Relaxed surfaces of LaSbBa4Se4 (I4/m)

Miller indices refer to the conventional cell with roughly a = 10.4 Å, c = 6.5 Å. A slab's termination, or an adsorbate's site, needn't be the most stable one. Unless it was free, the lattice is the bulk crystal's, which may come from another functional.

A (310) slab (16 Ba, 4 La, 4 Sb and 16 Se atoms), relaxed in r2SCAN+rVV10:
40
Lattice="6.5633 0 0 3.2816 16.5342 0 0 0 26.0558" pbc="T T F"
Sb 3.282 3.32 7.917
Se 3.282 9.952 8.049
Ba 3.282 13.261 8.043
Se 6.563 0.214 8.115
Se 6.563 6.477 8.111
Ba 3.282 6.667 8.122
Ba 6.563 9.911 8.126
Ba 6.563 16.495 8.112
La 6.563 3.316 8.248
Se 6.563 13.193 8.305
Se 6.563 3.33 11.228
Ba 6.563 6.663 11.335
Se 6.563 10.089 11.334
Ba 6.563 0.051 11.372
Ba 3.282 3.305 11.378
Ba 3.282 9.87 11.369
Sb 3.282 13.241 11.362
La 6.563 13.232 11.371
Se 6.563 16.383 11.396
Se 3.282 6.602 11.533
Se 6.563 13.239 14.523
Ba 3.282 0.002 14.677
Ba 6.563 3.256 14.683
Se 3.282 3.458 14.66
La 3.282 6.609 14.685
Sb 6.563 6.601 14.693
Se 3.282 9.752 14.722
Ba 6.563 9.972 14.687
Ba 3.282 13.178 14.721
Se 3.282 16.511 14.828
Se 3.282 6.648 17.75
La 3.282 16.525 17.808
Se 6.563 3.093 17.941
Ba 3.282 3.346 17.944
Ba 3.282 9.93 17.93
Ba 6.563 13.174 17.934
Se 3.282 13.364 17.945
Ba 6.563 6.58 18.013
Se 6.563 9.889 18.007
Sb 6.563 16.522 18.138

A (001) slab (16 Ba, 4 La, 4 Sb and 16 Se atoms), relaxed in r2SCAN+rVV10:
40
Lattice="10.4572 0 0 0 10.4572 0 0 0 25.6449" pbc="T T F"
Se 7.546 0.984 7.934
Ba 4.163 2.032 7.892
Se 0.984 2.911 7.934
Ba 8.425 4.163 7.892
Sb 5.229 5.229 7.889
Ba 2.032 6.294 7.892
Se 9.473 7.546 7.934
Ba 6.294 8.425 7.892
Se 2.911 9.473 7.934
La 0 0 8.194
Se 4.222 2.233 11.137
Se 8.225 4.222 11.137
La 5.229 5.229 11.071
Se 2.233 6.236 11.137
Se 6.236 8.225 11.137
Ba 7.255 1.065 11.195
Ba 1.065 3.202 11.195
Ba 9.392 7.255 11.195
Ba 3.202 9.392 11.195
Sb 0 0 11.302
Sb 5.229 5.229 14.343
Ba 4.163 2.026 14.449
Ba 8.431 4.163 14.449
Ba 2.026 6.294 14.449
Ba 6.294 8.431 14.449
Se 7.461 1.007 14.508
Se 1.007 2.996 14.508
Se 9.45 7.461 14.508
Se 2.996 9.45 14.508
La 0 0 14.574
La 5.229 5.229 17.451
Se 4.244 2.318 17.711
Se 8.139 4.244 17.711
Se 2.318 6.213 17.711
Se 6.213 8.139 17.711
Sb 0 0 17.756
Ba 7.261 1.066 17.753
Ba 1.066 3.196 17.753
Ba 9.391 7.261 17.753
Ba 3.196 9.391 17.753

A (110) slab (8 Ba, 2 La, 2 Sb and 8 Se atoms), relaxed in r2SCAN+rVV10:
20
Lattice="6.5633 0 0 3.2816 7.3943 0 0 0 29.2008" pbc="T T F"
Ba 6.563 1.762 8.034
Se 3.282 1.448 8.155
Ba 3.282 4.311 9.539
Se 6.563 4.553 9.556
Sb 6.563 0.027 10.82
La 6.563 7.373 10.786
Se 3.282 2.803 12.359
Ba 6.563 2.987 12.469
Se 6.563 6.011 13.694
Ba 3.282 5.918 13.877
Ba 3.282 1.477 15.324
Se 6.563 1.384 15.507
Ba 6.563 4.407 16.731
Se 3.282 4.591 16.841
La 6.563 0.022 18.415
Sb 6.563 7.367 18.38
Se 6.563 2.841 19.645
Ba 3.282 3.083 19.662
Se 3.282 5.947 21.045
Ba 6.563 5.632 21.167

A (100) slab (12 Ba, 3 La, 3 Sb and 12 Se atoms), relaxed in r2SCAN+rVV10 with the first 12 atoms held:
30
Lattice="6.5633 0 0 0 10.4572 0 0 0 30.5044" pbc="T T F"
Ba 0 2.038 12.147
Ba 3.282 9.401 13.129
Se 0 9.459 13.343
Se 3.282 6.227 14.067
Ba 0 6.285 14.282
Se 0 2.976 15.321
Ba 3.282 3.191 15.263
La 0 0 16.32
Sb 3.282 0 16.32
Se 0 7.481 17.318
Ba 3.282 7.266 17.376
Ba 0 4.172 18.357
Ba 0 3.953 7.983
Se 3.282 4.071 8.208
Se 0 0.983 8.978
Ba 3.282 1.004 9.1
Se 3.282 8.255 10.095
Ba 0 8.474 10.179
Sb 0 5.245 11.024
La 3.282 5.253 10.971
Se 3.282 2.226 12.06
Se 3.282 4.184 18.497
Se 0 0.999 19.362
Ba 3.282 0.941 19.601
Ba 0 8.35 20.425
Se 3.282 8.153 20.5
La 3.282 5.18 21.323
Sb 0 5.287 21.645
Se 3.282 2.43 22.436
Ba 0 2.181 22.503
